Relaxed structures: amorphous Si58K30Ge6P6 oxide

A learned potential made each cell by melting and quenching, and DFT then relaxed it at 0 K.

A cell of the glass, with its volume free (Ge2K12O61P2Si23), relaxed in r2SCAN+rVV10:
100
Lattice="11.6543 0 0 0 11.6543 0 0 0 11.6543" pbc="T T T"
O 1.258 3.224 0.247
Si 9.359 4.888 0.486
O 6.872 9.178 0.621
O 9.684 6.397 0.666
K 11.36 8.561 0.69
O 10.537 3.856 0.944
Ge 3.193 9.218 1.003
Si 2.295 6.231 1.068
Si 0.431 3.984 1.386
Si 4.085 3.819 1.468
O 8.103 4.29 1.453
P 6.698 4.962 1.475
O 3.597 5.362 1.531
K 6.126 0.069 1.643
O 0.901 5.534 1.561
O 2.308 7.757 1.575
O 5.703 3.789 1.777
K 8.454 8.184 2.181
O 3.843 10.119 2.273
O 6.598 6.075 2.413
O 3.327 2.875 2.536
O 0.694 3.283 2.817
K 5.532 8.212 3.163
O 10.678 8.82 3.224
O 7.598 0.723 3.646
Si 2.136 3.282 3.605
K 10.068 5.948 3.735
O 2.493 4.796 4.028
O 7.951 9.79 4.431
O 2.067 2.173 4.73
Si 11.066 8.819 4.744
K 2.612 10.501 4.654
Si 7.95 11.416 4.814
O 7.724 7.172 4.86
O 0.506 7.617 5.002
O 4.093 6.793 5.075
Si 3.272 5.33 5.38
O 11.638 10.256 5.363
Si 8.245 8.519 5.471
O 9.352 0.041 5.664
O 5.136 9.162 5.661
O 9.833 8.521 5.815
O 4.306 4.307 5.945
K 6.717 5.084 6.043
O 6.699 11.403 5.97
O 0.077 1.123 6.076
K 4.953 1.866 6.148
O 10.962 5.457 6.119
Si 1.658 1.638 6.249
Si 0.514 6.462 6.186
Si 10.856 11.415 6.213
O 2.018 5.843 6.26
Si 4.307 7.874 6.259
O 2.706 0.552 6.642
Si 6.172 10.022 6.614
O 2.897 8.511 6.714
K 10.12 3.152 6.879
O 7.461 9.046 6.874
O 1.515 3.004 7.132
O 5.183 7.228 7.48
O 0.533 7.394 7.563
O 7.121 2.67 7.727
O 10.716 11.092 7.819
Si 1.808 8.326 7.907
O 5.34 10.344 7.956
O 1.277 9.774 8.276
Si 1.359 3.614 8.63
O 2.193 5.022 8.778
O 5.498 1.11 8.936
O 6.906 5.747 8.886
P 6.872 1.928 9.002
Si 5.651 6.842 8.985
Si 11.597 10.35 9.004
O 11.502 3.762 9.065
O 2.613 7.656 9.131
K 10.494 6.344 9.202
Si 4.918 11.249 9.228
K 8.343 10.073 9.274
O 3.347 11.237 9.534
O 7.962 1.068 9.551
O 2.259 2.586 9.575
O 4.484 5.996 9.716
Si 2.866 6.155 9.665
O 6.206 8.111 9.814
O 10.736 9.343 9.851
O 0.659 11.54 9.947
O 6.448 3.022 10.115
Ge 7.138 4.617 10.203
K 10.414 1.893 10.45
O 5.672 10.601 10.505
O 8.848 4.467 10.604
Si 2.133 11.313 10.614
Si 2.482 2.481 11.146
O 2.204 6.111 11.126
Si 5.82 9.058 11.131
O 2.474 0.925 11.582
O 6.412 5.383 11.641
O 4.353 8.479 11.554
O 2.02 9.995 11.565
O 3.862 3.184 11.652

A cell of the glass, with its volume free (Ge2K11O61P3Si22), relaxed in r2SCAN+rVV10:
99
Lattice="11.593 0 0 0 11.593 0 0 0 11.593" pbc="T T T"
K 7.986 2.47 0.01
O 0.411 4.003 0.116
O 0.748 8.632 0.231
O 2.795 4.245 0.549
O 10.453 10.434 0.569
K 3.475 1.568 0.742
O 4.968 5.738 0.698
O 9.757 7.961 0.86
O 5.575 2.868 1.079
Si 11.03 9.016 1.117
Si 5.178 10.191 1.237
P 1.39 4.19 1.363
O 3.964 9.3 1.567
Ge 5.76 4.429 1.66
O 7.431 4.97 1.672
O 6.753 9.937 1.82
O 1.196 5.504 2.014
O 5.158 0.055 2.176
O 1.437 2.924 2.159
K 10.809 1.261 2.256
O 9.948 4.028 2.288
K 3.247 7.151 2.733
O 11.198 8.956 2.685
Si 8.648 4.753 2.753
Si 6.519 11.109 2.949
O 7.75 0.476 3.318
O 4.865 4.649 3.252
O 8.872 6.284 3.407
O 0.706 10.99 3.68
K 3.318 10.571 3.932
O 7.926 3.907 3.978
K 11.546 6.522 4.02
O 1.663 8.65 4.032
P 0.434 9.533 3.993
O 6.318 6.592 4.133
O 6.025 10.382 4.333
Si 7.864 7.013 4.437
O 8.003 8.624 4.407
K 3.098 2.653 4.494
Si 5.36 5.378 4.618
O 9.803 1.325 4.83
K 11.195 3.529 4.769
Si 8.338 0.792 4.874
O 1.814 4.918 5.225
O 11.103 9.281 5.161
Si 7.182 9.713 5.281
Si 7.441 3.467 5.437
O 7.247 1.866 5.516
O 4.179 6.068 5.489
O 6.003 4.257 5.637
O 8.119 10.962 5.717
O 8.108 6.509 5.95
O 2.75 0.46 6.089
K 11.53 0.053 6.24
Si 2.765 5.621 6.234
O 10.623 5.62 6.265
O 6.443 8.895 6.469
O 8.457 3.993 6.586
Si 9.142 5.496 6.724
O 2.284 6.969 7.08
Si 3.193 11.097 7.243
O 2.393 9.631 7.262
O 4.783 10.691 7.321
O 3.263 4.577 7.444
K 11.014 8.042 7.452
Si 5.534 9.332 7.732
Si 2.769 8.224 7.977
O 4.413 8.194 8.142
K 5.961 5.548 8.168
O 8.877 5.998 8.263
O 0.554 1.534 8.572
O 2.918 0.111 8.743
Si 2.813 4.234 8.943
O 6.613 9.468 8.919
Si 2.086 1.363 9.243
O 1.255 4.524 9.234
O 3.033 2.655 9.273
O 1.956 8.164 9.4
O 11.022 10.84 9.459
Si 8.809 5.192 9.674
Si 11.513 0.765 9.911
O 7.534 4.347 9.907
O 10.256 4.44 9.872
O 3.811 5.096 9.905
O 9.604 8.957 10.189
Si 0.127 4.863 10.354
O 0.259 6.471 10.549
Ge 6.923 9.921 10.549
O 8.224 11.08 10.609
O 1.385 0.93 10.693
O 8.94 6.507 10.713
Si 9.847 10.779 10.665
O 10.211 0.98 10.828
Si 1.441 7.559 10.828
P 8.949 7.939 11.139
O 5.452 10.524 11.23
O 7.476 8.387 11.32
Si 3.616 5.502 11.478
O 2.723 6.854 11.519

A cell of the glass, with its volume free (Ge3K12O61P2Si22), relaxed in r2SCAN+rVV10:
100
Lattice="11.8026 0 0 0 11.8026 0 0 0 11.8026" pbc="T T T"
Si 9.919 7.902 0.04
O 0.027 4.849 0.168
K 1.325 9.142 0.173
O 9.334 4.02 0.538
O 8.423 8.42 0.604
Ge 11.281 1.156 0.702
O 3.671 10.617 0.805
O 0.039 11.383 0.761
O 7.287 2.163 0.851
O 0.715 2.456 1.076
O 11.039 7.994 1.112
K 7.914 11.305 1.173
Si 8.649 2.758 1.315
O 9.807 1.585 1.55
Si 4.174 10.471 2.392
O 4.005 8.813 2.617
O 5.623 10.993 2.61
O 8.568 3.458 2.839
K 10.449 5.828 2.829
K 5.804 1.762 2.948
K 11.372 9.818 2.929
O 8.936 10.356 3.366
O 3.077 11.162 3.423
O 4.37 6.484 3.525
O 2.045 7.631 3.539
P 3.583 7.719 3.642
O 8.211 1.083 3.914
K 2.064 3.413 3.93
O 10.585 2.27 4.109
Si 8.959 2.494 4.062
K 6.744 8.945 4.071
O 0.895 0.375 4.284
O 0.779 5.395 4.387
O 11.338 7.767 4.505
Si 8.664 11.394 4.532
Si 0.858 6.933 4.653
Si 2.245 11.394 4.793
Si 11.337 1.06 4.916
O 3.872 8.401 5.067
O 10.225 11.755 5.226
O 8.324 3.228 5.371
O 1.807 9.984 5.477
O 7.649 10.928 5.628
K 9.589 8.916 5.894
O 3.106 0.367 5.962
O 0.233 1.913 6.1
O 3.294 3.872 6.142
K 5.078 5.643 6.122
O 1.658 7.402 6.103
Si 2.609 8.704 6.103
O 7.057 7.768 6.522
Si 8.725 3.925 6.754
O 10.328 4.011 6.758
O 8.068 5.361 6.913
Si 11.566 3.05 7.131
Si 2.551 3.626 7.485
O 0.948 4.067 7.463
O 3.298 9.03 7.528
Si 3.116 0.627 7.594
Si 7.627 6.793 7.605
K 6.469 10.242 7.611
O 2.47 2.041 7.943
O 8.224 2.96 8.007
O 5.74 3.57 8.036
O 9.426 9.99 8.189
O 4.621 0.592 8.28
O 11.084 2.115 8.374
K 0.181 6.671 8.395
O 8.978 7.323 8.404
O 2.28 11.265 8.367
O 6.457 6.362 8.709
P 6.911 3.141 8.823
O 3.013 4.46 8.834
Si 2.569 9.704 8.862
Si 9.071 8.822 9.144
O 1.258 8.979 9.307
K 11.378 11.141 9.305
O 6.685 1.747 9.497
Si 5.163 1.134 9.735
O 7.536 8.998 9.785
Si 11.127 2.67 9.868
O 10.352 4.113 9.936
O 7.261 4.178 9.956
Si 6.335 5.563 10.11
O 3.7 9.755 10.066
O 0.864 2.986 10.3
Ge 3.669 3.92 10.338
O 4.21 2.25 10.405
O 10.11 8.711 10.418
O 4.89 5.104 10.633
O 5.336 11.675 10.741
O 10.604 1.522 10.853
O 9.738 6.356 11.269
O 6.819 6.552 11.291
Ge 7.073 8.273 11.304
Si 4.596 10.324 11.287
Si 10.279 4.869 11.386
Si 1.093 3.608 11.793
O 2.634 4.103 11.768
O 5.691 9.223 11.783

A cell of the glass, with its volume free (Ge2K12O61P2Si23), relaxed in r2SCAN+rVV10:
100
Lattice="11.6098 0 0 0 11.6098 0 0 0 11.6098" pbc="T T T"
O 1.376 0.611 0.075
O 3.264 2.441 0.13
O 5.262 9.238 0.171
O 3.688 5.103 0.29
K 2.656 9.769 0.265
O 8.07 0.542 0.914
Si 5.948 7.92 0.906
O 0.795 5.44 1.046
Si 2.394 1.455 1.107
O 10.618 1.191 1.194
O 9.649 8.343 1.174
Si 10.592 9.678 1.264
K 5.613 0.02 1.652
O 4.932 6.972 1.746
Si 4.098 5.582 1.759
Si 9.316 0.531 1.922
O 1.413 2.494 1.934
O 0.426 9.286 1.853
O 3.165 0.403 1.962
O 7.087 8.445 1.951
O 8.471 6.277 2.345
Si 8.563 7.903 2.348
O 9.751 10.628 2.274
O 4.99 4.392 2.387
Si 1.194 5.707 2.609
O 2.803 5.874 2.676
O 9.35 3.903 2.977
O 0.428 7.007 3.11
O 8.978 1.308 3.273
Si 0.9 8.58 3.289
Si 1.103 2.879 3.464
O 0.81 4.475 3.548
O 2.42 8.774 3.544
O 6.056 2.303 3.648
Si 8.496 5.172 3.557
Si 5.641 3.859 3.78
O 8.984 8.477 3.789
Si 9.73 2.602 3.88
O 11.313 2.243 3.999
O 6.971 4.765 3.971
O 5.765 11.097 4.257
O 2.371 2.453 4.355
O 11.497 9.157 4.436
K 3.048 11.03 4.514
O 9.261 5.777 4.809
Ge 5.846 1.032 4.898
O 4.513 4.018 4.964
Si 9.989 8.97 4.988
K 3.917 7.337 5.072
O 9.083 2.885 5.312
Si 3.431 2.86 5.568
O 9.459 10.388 5.564
O 4.359 1.514 5.768
K 6.674 9.394 6.081
O 7.042 1.29 6.175
Si 8.915 6.519 6.238
O 9.934 7.848 6.172
Si 8.39 2.089 6.536
O 7.403 6.862 6.465
O 2.638 3.227 6.86
O 4.2 9.337 6.937
O 9.505 1.035 7.041
Si 9.726 11.007 7.082
O 9.607 5.509 7.351
O 8.019 3.26 7.582
K 0.559 1.547 7.67
O 3.077 7.237 7.69
O 11.14 10.701 7.673
O 8.398 10.419 7.864
K 5.637 5.489 8.018
K 1.717 5.15 8.106
P 3.752 8.539 8.147
K 0.558 8.49 8.27
Si 8.891 4.43 8.354
K 4.796 1.396 8.814
O 10.198 3.555 8.947
O 5.105 7.967 8.922
O 2.955 9.29 9.198
O 6.034 10.517 9.273
Si 7.671 10.593 9.29
O 8.001 5.085 9.455
O 4.084 3.879 9.595
O 8.24 0.344 9.937
Ge 6.037 8.835 10.144
O 7.851 9.21 10.159
O 10.997 1.473 10.271
O 0.092 6.113 10.343
Si 10.163 2.878 10.41
K 9.183 7.053 10.432
O 1.622 4.156 10.656
Si 3.271 3.841 10.918
Si 7.684 1.333 11.117
O 6.186 1.736 11.074
O 8.718 2.624 11.054
P 0.444 4.983 11.229
O 6.492 7.218 11.165
K 6.487 4.367 11.308
O 10.91 3.943 11.435
Si 11.396 0.524 11.537
O 10.902 10.548 11.501

A cell of the glass, with its volume free (Ge2K11O61P3Si22), relaxed in r2SCAN+rVV10:
99
Lattice="11.5009 0 0 0 11.5009 0 0 0 11.5009" pbc="T T T"
O 7.061 4.675 0.01
Ge 3.537 1.437 0.12
Si 11.081 0.157 0.537
K 9.332 6.647 0.548
O 9.5 11.347 0.469
Si 6.038 5.792 0.681
K 2.334 5.647 0.85
O 0.39 10.279 0.804
Si 8.645 10.042 1.044
O 6.846 6.91 1.406
O 0.46 7.581 1.371
O 11.414 1.3 1.662
O 5.035 4.918 1.671
O 9.77 9.042 1.691
O 3.221 1.394 1.815
Si 11.421 8.998 1.77
O 7.416 10.389 1.911
K 5.392 8.892 2.115
O 9.526 3.084 2.508
K 6.537 1.03 2.629
O 2.331 3.808 2.819
Si 10.574 1.872 2.898
O 7.077 3.947 2.974
Si 3.15 2.499 3.061
Si 5.474 4.283 3.06
O 4.764 2.874 3.347
O 0.332 9.482 3.294
Si 8.594 4.015 3.437
O 9.206 5.594 3.417
O 3.64 7.057 3.377
O 9.742 0.599 3.462
K 1.273 5.876 3.958
O 11.49 2.423 4.105
O 2.761 1.478 4.293
O 5.295 5.33 4.315
O 10.445 7.543 4.341
K 2.911 10.229 4.273
O 5.446 10.8 4.414
P 4.305 6.56 4.614
P 9.278 6.621 4.59
O 7.969 7.408 4.615
Si 11.287 9.018 4.76
Si 9.494 0.029 4.962
O 8.643 3.587 4.985
O 5.373 7.679 5.039
O 7.922 0.122 5.167
O 10.072 10.036 5.168
Si 6.506 10.899 5.556
Si 11.367 2.231 5.717
Si 6.819 7.896 5.722
O 3.451 6.227 5.787
O 0.92 8.71 5.775
Si 2.841 1.777 5.907
O 9.508 5.847 5.89
O 10.252 1.063 6.002
O 6.988 9.414 6.132
O 3.667 3.023 6.332
O 10.893 3.679 6.303
O 1.258 1.881 6.389
Si 9.345 4.206 6.35
O 3.303 0.355 6.626
K 5.912 3.981 6.717
O 6.127 0.326 6.865
O 7.093 6.897 6.951
O 8.514 3.899 7.606
K 1.929 4.484 7.63
K 2.862 8.209 7.602
Ge 4.643 0.348 7.752
Si 6.723 6.923 8.536
O 5.124 6.722 8.559
K 8.879 1.366 8.664
O 4.393 10.396 8.666
O 4.665 1.718 8.814
O 7.188 8.366 9.103
O 0.077 3.107 9.183
O 7.525 5.751 9.27
O 4.578 4.288 9.353
O 7.413 10.864 9.391
O 6.838 3.057 9.507
O 2.674 6.097 9.508
Si 4.21 5.883 9.668
Si 5.239 2.877 9.763
O 10.942 5.804 9.899
Si 7.708 4.333 10.058
Si 10.783 4.285 10.149
P 7.133 9.595 10.076
K 0.849 7.9 10.238
O 9.211 3.817 10.309
Si 4.184 9.989 10.255
O 3.163 8.836 10.386
Si 0.691 2.385 10.545
O 0.039 0.891 10.662
O 2.292 2.236 10.662
O 5.74 9.538 10.768
O 4.924 6.261 11.078
O 8.2 9.204 11.141
O 3.868 11.312 11.17
O 4.951 2.434 11.306
O 0.069 3.589 11.488

A cell of the glass, with its volume free (Ge3K12O63P2Si23), relaxed in r2SCAN+rVV10:
103
Lattice="12.0177 0 0 0 12.0177 0 0 0 12.0177" pbc="T T T"
O 5.362 3.35 0.014
K 6.218 9.883 0.327
K 7.687 1.549 0.519
O 9.563 6.027 0.555
K 10.481 10.786 0.584
Si 7.992 6.396 0.742
O 7.178 5.015 0.847
O 11.464 7.608 0.793
K 2.056 8.482 0.796
K 0.069 2.669 0.948
O 4.483 5.596 0.948
Si 5.673 4.511 1.104
Si 2.894 5.162 1.277
P 10.886 6.387 1.424
O 11.607 5.104 1.578
O 8.226 11.313 1.827
O 2.131 6.294 2.003
O 7.804 7.25 2.099
O 4.135 9.784 2.109
O 3.097 3.791 2.228
K 3.033 0.805 2.559
O 5.678 3.816 2.576
O 10.295 6.783 2.856
Si 8.926 7.604 3.206
O 9.206 9.189 3.163
Si 8.19 10.503 3.173
Si 4.249 3.835 3.4
O 0.671 1.97 3.501
Ge 4.966 9.994 3.543
O 6.723 9.884 3.551
K 1.029 4.715 3.853
O 4.142 2.484 4.306
O 4.598 11.608 4.385
O 4.053 4.962 4.497
O 8.774 11.375 4.469
O 8.397 6.98 4.571
O 11.412 11.925 4.664
Si 0.339 1.269 4.86
K 6.593 1.469 4.857
O 4.471 9.312 5.193
Si 10.117 11.266 5.378
O 1.652 0.774 5.701
O 10.388 9.718 5.823
Si 4.515 10.825 5.843
Ge 3.913 3.411 5.916
O 11.567 2.239 5.987
K 3.499 6.926 6.013
O 5.691 3.744 6.237
Si 8.486 6.919 6.172
O 2.456 4.066 6.491
O 7.707 5.582 6.533
O 10.098 7.155 6.63
O 5.911 11.131 6.587
O 8.102 8.44 6.716
O 9.879 0.065 6.766
O 3.955 1.763 6.818
O 3.288 11.221 6.833
Si 2.72 0.762 6.9
Si 9.717 8.749 6.941
Ge 10.495 1.638 7.22
O 9.152 2.752 7.224
Si 6.486 4.751 7.203
K 0.257 5.05 7.203
O 7.017 1.276 7.525
O 5.432 5.843 7.773
O 1.647 7.235 7.779
Si 6.52 11.795 7.914
O 1.882 0.892 8.33
Si 7.914 2.421 8.259
O 7.814 10.926 8.288
O 7.17 3.842 8.369
O 10.039 9.435 8.378
K 1.083 9.897 8.65
O 11.026 1.494 8.884
O 5.415 11.814 9.082
O 8.701 6.856 9.213
Si 8.931 10.302 9.243
Si 5.226 6.397 9.298
Si 2.052 6.915 9.282
O 3.69 6.733 9.533
O 6.126 7.729 9.508
O 8.532 1.799 9.627
O 1.464 5.296 9.588
O 5.717 2.257 9.837
P 1.944 1.142 9.881
O 3.701 3.839 9.855
Si 7.694 7.715 10.027
O 9.735 11.456 10.025
Si 9.969 1.093 10.111
O 1.473 2.629 10.148
O 5.804 5.167 10.234
Si 5.08 0.8 10.333
O 3.43 1.075 10.283
K 11.053 6.813 10.261
O 8.189 9.301 10.268
Si 5.193 3.67 10.441
Si 2.215 4.115 10.383
O 1.457 7.92 10.351
O 1.115 0.16 10.602
O 10.302 1.441 11.594
O 7.444 7.333 11.606
O 5.552 0.274 11.718
O 2.226 4.439 11.96
